Relaxed surfaces of CaPd4Ge2 (P42/mnm)

Miller indices refer to the conventional cell with roughly a = 7.9 Å, c = 3.8 Å. A slab's termination, or an adsorbate's site, needn't be the most stable one. Unless it was free, the lattice is the bulk crystal's, which may come from another functional.

A (211) slab (8 Ca, 16 Ge and 32 Pd atoms), relaxed in r2SCAN:
56
Lattice="8.7913 0 0 -3.3697 10.5056 0 0 0 24.5241" pbc="T T F"
Ge 4.705 1.506 7.704
Pd 2.501 9.864 7.657
Ge 0.237 1.353 7.842
Pd 4 7.407 8.073
Pd 2.438 2.446 8.199
Ca 5.36 4.58 8.256
Ca -0.672 9.823 8.361
Pd -0.071 3.688 8.486
Pd 2.191 5.364 8.49
Pd -0.423 6.464 8.67
Ge 1.646 7.8 8.701
Pd 6.812 1.649 8.974
Ge 6.209 7.548 9.035
Pd 5.041 9.825 9.097
Pd 4.205 1.65 10.189
Ge 2.949 3.842 10.227
Pd 2.353 9.711 10.369
Ge 7.323 3.584 10.474
Pd 0.698 4.843 10.877
Pd -1.905 6.023 10.932
Ca 3.679 6.842 10.939
Ca 1.028 1.599 10.976
Pd 0.561 7.67 11.016
Pd -2.047 8.852 11.138
Ge 0.136 10.104 11.435
Pd 5.1 3.952 11.508
Ge 4.495 9.825 11.605
Pd 6.624 1.546 11.791
Pd 2.534 3.904 12.733
Ge 1.293 6.131 12.919
Pd 4.059 1.498 13.016
Ge 5.652 5.851 13.089
Pd -0.956 7.104 13.386
Ca -0.662 3.851 13.548
Pd 5.227 8.286 13.509
Pd 8.46 0.608 13.647
Ca 2.11 9.114 13.585
Pd -1.098 9.933 13.592
Ge 1.836 1.866 14.05
Pd 3.436 6.245 14.155
Ge 6.209 1.608 14.297
Pd 4.953 3.8 14.335
Pd 0.748 6.131 15.427
Ge -0.42 8.408 15.49
Pd 2.346 3.801 15.55
Ge 4.142 8.156 15.824
Pd -2.58 9.492 15.854
Pd 6.968 0.087 16.034
Pd 0.438 1.762 16.038
Ca 6.46 6.133 16.163
Ca 3.798 0.871 16.268
Pd 6.72 3.004 16.325
Pd 1.788 8.549 16.451
Ge 0.13 4.097 16.682
Ge 4.453 3.944 16.82
Pd 3.287 6.091 16.867

A (100) slab (8 Ca, 16 Ge and 32 Pd atoms), relaxed in r2SCAN:
56
Lattice="7.6973 0 0 0 7.9041 0 0 0 30.8281" pbc="T T F"
Ca 0 7.897 7.801
Pd 1.853 5.148 8.352
Pd 5.845 5.148 8.352
Pd 0 3.203 8.917
Pd 3.849 3.389 9.031
Ge 1.991 1.782 9.229
Ge 5.707 1.782 9.229
Ge 3.849 5.962 9.476
Ge 0 5.678 9.756
Pd 1.9 7.359 10.118
Pd 5.797 7.359 10.118
Pd 0 1.345 10.915
Pd 3.849 1.345 10.902
Ca 1.959 3.951 11.419
Ca 5.739 3.951 11.419
Pd 3.849 6.521 12.001
Pd 0 6.534 12.066
Pd 1.926 0.597 12.854
Pd 5.772 0.597 12.854
Ge 0 2.177 13.248
Ge 3.849 2.149 13.272
Ge 1.938 6.108 13.608
Ge 5.759 6.108 13.608
Pd 3.849 4.552 14.037
Pd 0 4.561 14.06
Pd 1.919 2.597 14.817
Pd 5.778 2.597 14.817
Ca 0 0 15.395
Ca 3.849 0 15.433
Pd 1.929 5.307 16.011
Pd 5.768 5.307 16.011
Pd 3.849 3.343 16.768
Pd 0 3.352 16.792
Ge 1.911 1.796 17.22
Ge 5.787 1.796 17.22
Ge 3.849 5.727 17.58
Ge 0 5.755 17.556
Pd 1.923 7.307 17.974
Pd 5.774 7.307 17.974
Pd 0 1.383 18.827
Pd 3.849 1.37 18.762
Ca 1.89 3.953 19.409
Ca 5.807 3.953 19.409
Pd 0 6.559 19.926
Pd 3.849 6.559 19.913
Pd 1.949 0.545 20.711
Pd 5.749 0.545 20.711
Ge 3.849 2.226 21.073
Ge 0 1.942 21.352
Ge 1.858 6.122 21.599
Ge 5.839 6.122 21.599
Pd 0 4.515 21.797
Pd 3.849 4.701 21.911
Pd 1.996 2.756 22.476
Pd 5.701 2.756 22.476
Ca 3.849 0.007 23.027

A (221) slab (10 Ca, 20 Ge and 40 Pd atoms), relaxed in r2SCAN with the first 21 atoms held:
70
Lattice="11.0328 0 0 5.3702 9.6376 0 0 0 26.1096" pbc="T T F"
Pd 9.257 3.81 11.334
Pd 7.834 6.231 11.334
Ge 6.796 3.993 11.816
Ca 11.033 6.482 12.033
Ge 15.269 8.971 12.249
Pd 14.232 6.733 12.731
Pd 12.809 9.155 12.731
Pd 4.688 0.133 13.169
Ca 1.489 0.875 13.163
Pd 9.323 1.617 13.158
Ge 10.97 3.515 13.163
Pd 2.398 4.03 13.169
Pd 5.95 7.357 13.158
Ge 8.41 7.872 13.163
Pd 6.571 2.232 13.595
Pd 5.149 4.654 13.595
Ge 4.111 2.416 14.077
Ca 8.348 4.905 14.294
Ge 12.584 7.394 14.511
Pd 11.547 5.156 14.992
Pd 10.124 7.577 14.992
Ca 0.163 0.096 7.628
Ge 4.111 2.416 7.695
Pd 3.225 0.234 8.382
Pd 1.774 2.703 8.382
Ge 8.431 1.37 8.618
Ge 5.3 6.698 8.618
Pd 5.927 0.999 8.669
Pd 10.05 3.221 8.722
Ca 6.852 4.026 8.658
Pd 3.758 4.691 8.669
Pd 7.706 7.212 8.722
Pd 11.927 5.355 9.162
Pd 10.483 7.812 9.162
Ge 9.462 5.56 9.39
Ca 13.622 8.003 9.622
Ge 1.568 0.921 10.068
Pd 10.114 1.085 10.48
Pd 5.871 8.307 10.48
Pd 7.384 1.704 10.935
Ca 4.181 2.456 10.917
Pd 12.001 3.179 10.95
Ge 13.651 5.112 10.892
Pd 5.083 5.621 10.935
Pd 8.618 8.936 10.95
Ge 11.111 9.436 10.892
Pd 6.635 0.034 15.362
Ge 8.28 1.938 15.431
Pd 10.807 2.392 15.379
Pd 3.259 5.779 15.362
Ge 5.723 6.29 15.431
Pd 7.349 8.276 15.379
Ca 15.264 8.969 15.455
Pd 3.905 0.655 15.826
Pd 2.473 3.093 15.826
Ge 1.576 0.926 16.594
Ca 5.709 3.354 16.743
Ge 9.893 5.813 16.899
Pd 8.85 3.559 17.149
Pd 7.417 5.998 17.149
Ge 5.542 0.303 17.64
Pd 8.01 0.719 17.65
Pd 11.606 4.15 17.576
Ge 2.963 4.693 17.64
Pd 4.527 6.647 17.65
Pd 9.275 8.118 17.576
Ca 12.483 7.334 17.671
Pd 10.65 1.466 17.92
Pd 6.464 8.589 17.92
Ge 15.168 8.912 18.621

A (201) slab (8 Ca, 16 Ge and 32 Pd atoms), relaxed in r2SCAN:
56
Lattice="7.9041 0 0 0 11.0328 0 0 0 25.5289" pbc="T T F"
Pd 6.634 0.324 7.739
Pd 7.402 8.512 7.813
Ge 6.234 2.723 7.861
Ca 7.759 5.492 7.962
Ge 1.86 8.096 8.11
Pd 0.628 2.178 8.497
Pd 1.301 10.495 8.531
Pd 4.594 4.315 8.901
Pd 5.29 7.138 8.961
Ca 3.873 1.172 9.157
Ge 5.645 9.619 9.16
Ge 2.186 3.864 9.279
Pd 2.612 6.291 9.625
Pd 3.331 9.04 9.826
Pd 7.307 0.195 10.395
Pd 6.555 2.995 10.363
Ge 6.094 5.467 10.549
Ca 7.842 8.115 10.732
Ge 1.786 10.721 10.905
Pd 0.608 4.889 11.04
Pd 1.416 2.192 11.106
Pd 4.526 7.072 11.699
Pd 5.297 9.809 11.69
Ge 5.734 1.258 11.949
Ca 3.932 3.864 11.995
Ge 2.134 6.509 12.137
Pd 3.374 0.7 12.477
Pd 2.605 8.975 12.531
Pd 6.557 5.647 12.998
Pd 7.326 2.889 13.052
Ge 6.086 8.113 13.392
Ca 7.884 10.758 13.534
Ge 1.782 2.331 13.58
Pd 1.345 4.813 13.839
Pd 0.574 7.55 13.83
Pd 5.368 1.397 14.423
Pd 4.56 9.733 14.489
Ge 5.738 3.901 14.624
Ca 3.89 6.507 14.797
Ge 2.142 9.155 14.98
Pd 3.355 3.394 15.134
Pd 2.603 0.594 15.166
Pd 7.283 5.582 15.703
Pd 6.564 8.331 15.904
Ge 6.138 10.758 16.25
Ca 7.825 2.417 16.372
Ge 1.693 5.003 16.369
Pd 1.338 7.484 16.568
Pd 0.642 10.307 16.628
Pd 4.58 1.411 17.032
Pd 5.253 4.127 16.998
Ge 5.812 6.526 17.419
Ca 3.807 9.13 17.567
Ge 2.282 0.866 17.668
Pd 3.45 6.11 17.716
Pd 2.682 3.265 17.79

A (311) slab (10 Ca, 20 Ge and 40 Pd atoms), relaxed in r2SCAN with the first 27 atoms held:
70
Lattice="8.7913 0 0 3.7367 13.0474 0 0 0 25.7532" pbc="T T F"
Ge 6.185 3.799 10.881
Pd 12.33 12.924 10.901
Pd 9.62 8.511 10.986
Ge 3.999 10.455 10.981
Pd 6.149 11.775 10.975
Pd 2.35 6.206 11.702
Ca 6.447 8.618 11.828
Pd 10.545 11.03 11.955
Pd 6.746 5.461 12.682
Ge 8.896 6.781 12.676
Pd 3.275 8.725 12.671
Ge 2.973 0.39 12.776
Pd 9.356 4.312 12.756
Ca 3.737 3.471 12.877
Pd 6.909 2.63 12.997
Ge 4.501 6.552 12.977
Ge 7.368 0.16 13.078
Pd 0.728 1.481 13.072
Pd 7.935 11.264 13.082
Pd 9.456 8.959 13.799
Ca 4.763 11.371 13.925
Pd 5.123 0.735 14.051
Pd 5.061 8.214 14.778
Ge 7.211 9.534 14.772
Pd 10.382 11.478 14.767
Ge 1.288 3.143 14.872
Pd 7.671 7.065 14.852
Ca 1.213 3.116 7.842
Pd 5.754 0.541 7.859
Ge 3.443 1.154 8.397
Pd 6.643 3.072 8.611
Ge 10.091 7.83 8.6
Ca 10.828 10.956 8.625
Pd 7.638 11.747 8.629
Pd 5.064 12.932 8.582
Ge 7.968 1.003 8.72
Ge 5.611 7.719 8.84
Pd 2.44 5.71 8.939
Pd 7.814 8.871 8.931
Pd 5.323 10.151 8.943
Pd 4.026 3.349 9.55
Ca 8.095 5.844 9.74
Pd 3.416 8.279 9.851
Pd 4.965 5.955 10.469
Pd 8.48 2.708 10.606
Ge 1.824 4.034 10.602
Pd 2.259 1.531 10.671
Ge 8.406 10.66 10.67
Ca 5.43 0.705 10.761
Ca 2.038 6.226 14.983
Pd 7.806 4.243 15.118
Pd 5.239 5.402 15.078
Ge 2.802 9.318 15.096
Pd 2.478 0.974 15.276
Ge 5.694 2.918 15.265
Pd 7.772 11.702 15.882
Ca 8.137 1.156 16.122
Pd 3.448 3.598 16.127
Pd 4.921 1.151 16.771
Pd 5.872 9.854 16.806
Pd 3.378 11.118 16.821
Ge 5.574 12.281 16.921
Ge 8.252 5.832 17.03
Pd 9.677 3.83 17.125
Pd 6.176 7.098 17.13
Pd 3.572 8.21 17.127
Ca 9.15 8.976 17.136
Ge 9.877 12.121 17.129
Ge 4.103 5.758 17.304
Pd 10.517 6.347 17.84

A (211) slab (8 Ca, 16 Ge and 32 Pd atoms), relaxed in RPBE:
56
Lattice="8.9435 0 0 -3.4561 10.6961 0 0 0 24.7076" pbc="T T F"
Pd 2.477 10.079 7.643
Ge 4.767 1.574 7.701
Ge 0.204 1.409 7.841
Pd 4.039 7.558 8.067
Pd 2.452 2.512 8.201
Ca 5.418 4.693 8.316
Ca -0.707 10.043 8.44
Pd -0.111 3.779 8.507
Pd 2.191 5.493 8.507
Pd -0.475 6.629 8.681
Ge 1.644 7.972 8.716
Pd 6.899 1.711 9.009
Ge 6.276 7.733 9.064
Pd 5.082 10.035 9.128
Pd 4.238 1.716 10.24
Ge 2.956 3.943 10.276
Pd 2.339 9.926 10.416
Ge 7.419 3.679 10.539
Pd 0.672 4.969 10.941
Ca 1.014 1.661 11.044
Pd -1.986 6.167 10.985
Ca 3.695 7.005 10.999
Pd 0.532 7.848 11.076
Pd -2.138 9.053 11.216
Ge 0.092 10.321 11.53
Pd 5.152 4.063 11.581
Ge 4.517 10.043 11.686
Pd 6.705 1.611 11.883
Pd 2.542 4.013 12.824
Ge 1.274 6.277 13.022
Pd 4.095 1.561 13.127
Ge 5.699 5.999 13.177
Pd -1.014 7.267 13.492
Pd 5.259 8.472 13.632
Ca -0.711 3.962 13.663
Ca 2.096 9.315 13.709
Pd -1.167 10.153 13.723
Pd 8.575 0.655 13.767
Ge 1.827 1.945 14.168
Pd 3.452 6.394 14.292
Ge 6.291 1.681 14.432
Pd 5.009 3.908 14.468
Pd 0.709 6.285 15.58
Ge -0.485 8.587 15.643
Pd 2.348 3.913 15.699
Ge 4.147 8.348 15.992
Pd -2.678 9.691 16.026
Pd 7.056 0.13 16.201
Pd 0.414 1.845 16.201
Ca 6.498 6.277 16.268
Ca 3.829 0.931 16.391
Pd 6.795 3.112 16.506
Pd 1.752 8.762 16.641
Ge 0.099 4.215 16.867
Ge 4.48 4.05 17.007
Pd 3.314 6.241 17.065

A (211) slab with H added as an adsorbate (8 Ca, 16 Ge, 1 H and 32 Pd atoms), relaxed in RPBE with the first 28 atoms held:
57
Lattice="8.9435 0 0 -3.4561 10.6961 0 0 0 24.7076" pbc="T T F"
Pd 2.477 10.079 6.393
Ge 4.767 1.574 6.451
Ge 0.204 1.409 6.591
Pd 4.039 7.558 6.817
Pd 2.452 2.512 6.951
Ca 5.418 4.693 7.066
Ca -0.707 10.043 7.19
Pd -0.111 3.779 7.257
Pd 2.191 5.493 7.257
Pd -0.475 6.629 7.431
Ge 1.644 7.972 7.466
Pd 6.899 1.711 7.759
Ge 6.276 7.733 7.814
Pd 5.082 10.035 7.878
Pd 4.238 1.716 8.99
Ge 2.956 3.943 9.026
Pd 2.339 9.926 9.166
Ge 7.419 3.679 9.289
Pd 0.672 4.969 9.691
Pd -1.986 6.167 9.735
Ca 3.695 7.005 9.749
Ca 1.014 1.661 9.794
Pd 0.532 7.848 9.826
Pd -2.138 9.053 9.966
Pd 5.152 4.063 10.331
Ge 0.092 10.321 10.28
Ge 4.517 10.043 10.436
Pd 6.705 1.611 10.633
Pd 2.541 4.021 11.579
Ge 1.267 6.282 11.769
Pd 4.089 1.561 11.887
Ge 5.702 5.994 11.929
Pd -1.018 7.256 12.25
Ca -0.707 3.956 12.412
Pd 5.256 8.467 12.38
Ca 2.101 9.311 12.461
Pd -1.152 10.138 12.477
Pd 8.541 0.625 12.553
Ge 1.802 1.93 12.896
Pd 3.452 6.399 13.042
Ge 6.286 1.686 13.173
Pd 5.012 3.908 13.221
Pd 0.742 6.292 14.332
Pd 2.36 3.881 14.446
Ge -0.483 8.553 14.401
Ge 4.183 8.314 14.745
Pd -2.664 9.671 14.773
Pd 7.066 0.117 14.993
Pd 0.43 1.826 14.954
Ca 6.524 6.247 15.035
Ca 3.765 0.939 15.125
Pd 6.816 3.099 15.247
Pd 1.775 8.721 15.423
Ge 0.118 4.21 15.603
Ge 4.499 4.035 15.752
Pd 3.322 6.214 15.808
H 2.233 10.327 15.996

A (211) slab with H added as an adsorbate (8 Ca, 16 Ge, 1 H and 32 Pd atoms), relaxed in RPBE with the first 28 atoms held:
57
Lattice="8.9435 0 0 -3.4561 10.6961 0 0 0 24.7076" pbc="T T F"
Pd 2.477 10.079 6.393
Ge 4.767 1.574 6.451
Ge 0.204 1.409 6.591
Pd 4.039 7.558 6.817
Pd 2.452 2.512 6.951
Ca 5.418 4.693 7.066
Ca -0.707 10.043 7.19
Pd -0.111 3.779 7.257
Pd 2.191 5.493 7.257
Pd -0.475 6.629 7.431
Ge 1.644 7.972 7.466
Pd 6.899 1.711 7.759
Ge 6.276 7.733 7.814
Pd 5.082 10.035 7.878
Pd 4.238 1.716 8.99
Ge 2.956 3.943 9.026
Pd 2.339 9.926 9.166
Ge 7.419 3.679 9.289
Pd 0.672 4.969 9.691
Pd -1.986 6.167 9.735
Ca 3.695 7.005 9.749
Ca 1.014 1.661 9.794
Pd 0.532 7.848 9.826
Pd -2.138 9.053 9.966
Pd 5.152 4.063 10.331
Ge 0.092 10.321 10.28
Ge 4.517 10.043 10.436
Pd 6.705 1.611 10.633
Pd 2.55 4.01 11.581
Ge 1.284 6.272 11.769
Pd 4.084 1.568 11.88
Ge 5.708 5.995 11.931
Pd -1.007 7.273 12.238
Ca -0.716 3.967 12.402
Pd 5.249 8.47 12.379
Ca 2.09 9.301 12.442
Pd 8.575 0.654 12.529
Pd -1.174 10.16 12.469
Ge 1.818 1.943 12.946
Pd 3.464 6.374 13.044
Ge 6.284 1.667 13.169
Pd 5.042 3.895 13.236
Pd 0.724 6.31 14.306
Ge -0.481 8.603 14.382
Pd 2.341 3.91 14.462
Ge 4.134 8.357 14.72
Pd -2.671 9.686 14.775
Pd 7.052 0.131 15.01
Pd 0.417 1.88 15.023
Ca 6.494 6.307 15.007
Ca 3.835 0.94 15.145
Pd 6.781 3.06 15.312
Pd 1.746 8.765 15.392
Ge 0.102 4.281 15.609
Ge 4.497 4.081 15.744
Pd 3.312 6.256 15.819
H 7.747 1.589 15.93

A (211) slab with H added as an adsorbate (8 Ca, 16 Ge, 1 H and 32 Pd atoms), relaxed in RPBE with the first 28 atoms held:
57
Lattice="8.9435 0 0 -3.4561 10.6961 0 0 0 24.7076" pbc="T T F"
Pd 2.477 10.079 6.393
Ge 4.767 1.574 6.451
Ge 0.204 1.409 6.591
Pd 4.039 7.558 6.817
Pd 2.452 2.512 6.951
Ca 5.418 4.693 7.066
Ca -0.707 10.043 7.19
Pd -0.111 3.779 7.257
Pd 2.191 5.493 7.257
Pd -0.475 6.629 7.431
Ge 1.644 7.972 7.466
Pd 6.899 1.711 7.759
Ge 6.276 7.733 7.814
Pd 5.082 10.035 7.878
Pd 4.238 1.716 8.99
Ge 2.956 3.943 9.026
Pd 2.339 9.926 9.166
Ge 7.419 3.679 9.289
Pd 0.672 4.969 9.691
Pd -1.986 6.167 9.735
Ca 3.695 7.005 9.749
Ca 1.014 1.661 9.794
Pd 0.532 7.848 9.826
Pd -2.138 9.053 9.966
Pd 5.152 4.063 10.331
Ge 0.092 10.321 10.28
Ge 4.517 10.043 10.436
Pd 6.705 1.611 10.633
Pd 2.55 4.018 11.57
Ge 1.268 6.274 11.776
Pd 4.097 1.562 11.885
Ge 5.705 5.993 11.943
Pd -1.014 7.253 12.255
Ca -0.707 3.96 12.425
Pd 5.247 8.464 12.367
Pd 8.577 0.655 12.511
Ca 2.087 9.309 12.452
Pd -1.163 10.14 12.467
Ge 1.841 1.935 12.926
Pd 3.441 6.395 13.055
Ge 6.293 1.685 13.171
Pd 4.997 3.911 13.233
Pd 0.749 6.292 14.334
Pd 2.348 3.927 14.431
Ge -0.494 8.567 14.399
Ge 4.132 8.369 14.71
Pd -2.682 9.693 14.759
Pd 7.053 0.143 14.947
Pd 0.43 1.834 14.951
Ca 3.813 0.882 15.145
Ca 6.491 6.266 15.119
Pd 6.838 3.103 15.242
Pd 1.759 8.761 15.379
Ge 0.137 4.217 15.608
Ge 4.483 3.909 15.772
Pd 3.549 6.186 15.88
H 4.724 6.376 16.983

A (211) slab with O added as an adsorbate (8 Ca, 16 Ge, 1 O and 32 Pd atoms), relaxed in RPBE with the first 28 atoms held:
57
Lattice="8.9435 0 0 -3.4561 10.6961 0 0 0 24.7076" pbc="T T F"
Pd 2.477 10.079 6.393
Ge 4.767 1.574 6.451
Ge 0.204 1.409 6.591
Pd 4.039 7.558 6.817
Pd 2.452 2.512 6.951
Ca 5.418 4.693 7.066
Ca -0.707 10.043 7.19
Pd -0.111 3.779 7.257
Pd 2.191 5.493 7.257
Pd -0.475 6.629 7.431
Ge 1.644 7.972 7.466
Pd 6.899 1.711 7.759
Ge 6.276 7.733 7.814
Pd 5.082 10.035 7.878
Pd 4.238 1.716 8.99
Ge 2.956 3.943 9.026
Pd 2.339 9.926 9.166
Ge 7.419 3.679 9.289
Pd 0.672 4.969 9.691
Pd -1.986 6.167 9.735
Ca 3.695 7.005 9.749
Ca 1.014 1.661 9.794
Pd 0.532 7.848 9.826
Pd -2.138 9.053 9.966
Pd 5.152 4.063 10.331
Ge 0.092 10.321 10.28
Ge 4.517 10.043 10.436
Pd 6.705 1.611 10.633
Pd 2.554 4.026 11.549
Ge 1.264 6.283 11.769
Pd 4.103 1.561 11.872
Ge 5.702 5.991 11.931
Pd -1.023 7.282 12.246
Ca -0.692 3.951 12.434
Pd 5.251 8.473 12.378
Pd 8.591 0.677 12.505
Ca 2.089 9.331 12.469
Pd -1.173 10.159 12.461
Ge 1.884 1.943 12.951
Pd 3.453 6.403 13.041
Ge 6.284 1.688 13.187
Pd 4.993 3.89 13.246
Pd 2.33 4.014 14.35
Pd 0.703 6.352 14.314
Ge -0.485 8.632 14.398
Ge 4.146 8.351 14.736
Pd -2.685 9.707 14.768
Pd 7.085 0.134 14.924
Pd 0.442 1.873 14.937
Ca 6.491 6.292 14.998
Pd 6.892 3.185 15.202
Ca 3.763 0.958 15.419
Pd 1.77 8.748 15.391
Ge 0.172 4.267 15.605
Ge 4.493 4.09 15.844
Pd 3.249 6.253 15.844
O 4.252 2.586 16.729

A (211) slab with O added as an adsorbate (8 Ca, 16 Ge, 1 O and 32 Pd atoms), relaxed in RPBE with the first 28 atoms held:
57
Lattice="8.9435 0 0 -3.4561 10.6961 0 0 0 24.7076" pbc="T T F"
Pd 2.477 10.079 6.393
Ge 4.767 1.574 6.451
Ge 0.204 1.409 6.591
Pd 4.039 7.558 6.817
Pd 2.452 2.512 6.951
Ca 5.418 4.693 7.066
Ca -0.707 10.043 7.19
Pd -0.111 3.779 7.257
Pd 2.191 5.493 7.257
Pd -0.475 6.629 7.431
Ge 1.644 7.972 7.466
Pd 6.899 1.711 7.759
Ge 6.276 7.733 7.814
Pd 5.082 10.035 7.878
Pd 4.238 1.716 8.99
Ge 2.956 3.943 9.026
Pd 2.339 9.926 9.166
Ge 7.419 3.679 9.289
Pd 0.672 4.969 9.691
Pd -1.986 6.167 9.735
Ca 3.695 7.005 9.749
Ca 1.014 1.661 9.794
Pd 0.532 7.848 9.826
Pd -2.138 9.053 9.966
Pd 5.152 4.063 10.331
Ge 0.092 10.321 10.28
Ge 4.517 10.043 10.436
Pd 6.705 1.611 10.633
Pd 2.552 4.034 11.578
Ge 1.266 6.278 11.769
Pd 4.095 1.57 11.88
Ge 5.709 5.992 11.957
Pd -1.026 7.271 12.234
Ca -0.712 3.969 12.421
Pd 5.241 8.469 12.363
Ca 2.067 9.299 12.44
Pd 8.593 0.663 12.517
Pd -1.176 10.158 12.47
Ge 1.846 1.968 12.913
Pd 3.457 6.379 13.049
Ge 6.294 1.659 13.145
Pd 5.049 3.904 13.251
Pd 0.717 6.302 14.3
Ge -0.54 8.552 14.382
Pd 2.442 3.94 14.458
Ge 4.092 8.361 14.689
Pd -2.706 9.66 14.776
Pd 7.051 0.123 14.927
Pd 0.535 1.794 14.978
Ca 3.787 0.86 15.122
Pd 6.95 3.024 15.177
Ca 6.41 6.239 15.236
Pd 1.7 8.756 15.361
Ge 0.21 4.206 15.583
Pd 3.147 6.357 15.835
Ge 4.582 3.748 15.858
O 4.944 5.344 16.631
